Relaxed structures: P63/mmc Cd(0001) on P63/mmc Pr(0001)

19 cells of Cd(0001) on 12 of Pr(0001), with [8-1-70] along [1-100]; the film is strained by −0.6% and −0.6% in the plane and +1.6% along its normal. The learned potential PET-MAD placed the film on the substrate, for up to three pairs of terminations. DFT then relaxed up to 6 Å on each side of the interface, with the rest of the substrate held and the rest of the film rigid, and the same atoms of each slab alone.

The strained slab of P63/mmc Cd(0001) alone (Cd95), relaxed in r2SCAN+rVV10:
95
Lattice="0 12.9113 0 -11.1815 -6.4556 0 0 0 25.6" pbc="T T F"
Cd -8.336 -2.892 7.259
Cd -5.393 -2.552 7.259
Cd -10.101 -0.514 7.259
Cd -7.159 -0.174 7.259
Cd -4.216 0.166 7.259
Cd -1.274 0.505 7.259
Cd -8.924 2.204 7.259
Cd -5.982 2.544 7.259
Cd -3.039 2.884 7.259
Cd -0.097 3.224 7.259
Cd -10.69 4.583 7.259
Cd -7.747 4.923 7.259
Cd -4.805 5.262 7.259
Cd -1.862 5.602 7.259
Cd -9.513 7.301 7.259
Cd -6.57 7.641 7.259
Cd -3.628 7.98 7.259
Cd -0.685 8.32 7.259
Cd -2.451 10.699 7.259
Cd -11.074 -4.921 10.073
Cd -8.131 -4.581 10.073
Cd -9.897 -2.203 10.073
Cd -6.954 -1.863 10.073
Cd -4.012 -1.523 10.073
Cd -8.72 0.515 10.073
Cd -5.777 0.855 10.073
Cd -2.835 1.195 10.073
Cd -10.485 2.894 10.073
Cd -7.543 3.234 10.073
Cd -4.6 3.573 10.073
Cd -1.658 3.913 10.073
Cd -9.308 5.612 10.073
Cd -6.366 5.952 10.073
Cd -3.423 6.292 10.073
Cd -0.481 6.631 10.073
Cd -5.189 8.67 10.073
Cd -2.246 9.01 10.073
Cd -1.069 11.728 10.073
Cd -8.325 -2.887 12.794
Cd -5.382 -2.547 12.794
Cd -10.09 -0.508 12.794
Cd -7.148 -0.169 12.794
Cd -4.205 0.171 12.794
Cd -1.263 0.511 12.794
Cd -8.913 2.21 12.794
Cd -5.971 2.55 12.794
Cd -3.028 2.889 12.794
Cd -0.086 3.229 12.794
Cd -10.679 4.588 12.794
Cd -7.736 4.928 12.794
Cd -4.794 5.268 12.794
Cd -1.851 5.607 12.794
Cd -9.502 7.306 12.794
Cd -6.559 7.646 12.794
Cd -3.617 7.986 12.794
Cd -0.674 8.326 12.794
Cd -2.44 10.704 12.794
Cd -11.073 -4.923 15.557
Cd -8.131 -4.584 15.557
Cd -9.896 -2.205 15.557
Cd -6.954 -1.865 15.557
Cd -4.011 -1.526 15.557
Cd -8.719 0.513 15.557
Cd -5.777 0.853 15.557
Cd -2.834 1.192 15.557
Cd -10.485 2.891 15.557
Cd -7.542 3.231 15.557
Cd -4.6 3.571 15.557
Cd -1.657 3.911 15.557
Cd -9.308 5.609 15.557
Cd -6.365 5.949 15.557
Cd -3.423 6.289 15.557
Cd -0.48 6.629 15.557
Cd -5.188 8.667 15.557
Cd -2.246 9.007 15.557
Cd -1.069 11.725 15.557
Cd -8.329 -2.889 18.4
Cd -5.387 -2.549 18.4
Cd -10.095 -0.511 18.4
Cd -7.152 -0.171 18.4
Cd -4.21 0.169 18.4
Cd -1.267 0.509 18.4
Cd -8.918 2.208 18.4
Cd -5.975 2.547 18.4
Cd -3.033 2.887 18.4
Cd -0.09 3.227 18.4
Cd -10.683 4.586 18.4
Cd -7.741 4.926 18.4
Cd -4.798 5.265 18.4
Cd -1.856 5.605 18.4
Cd -9.506 7.304 18.4
Cd -6.564 7.644 18.4
Cd -3.621 7.984 18.4
Cd -0.679 8.323 18.4
Cd -2.444 10.702 18.4
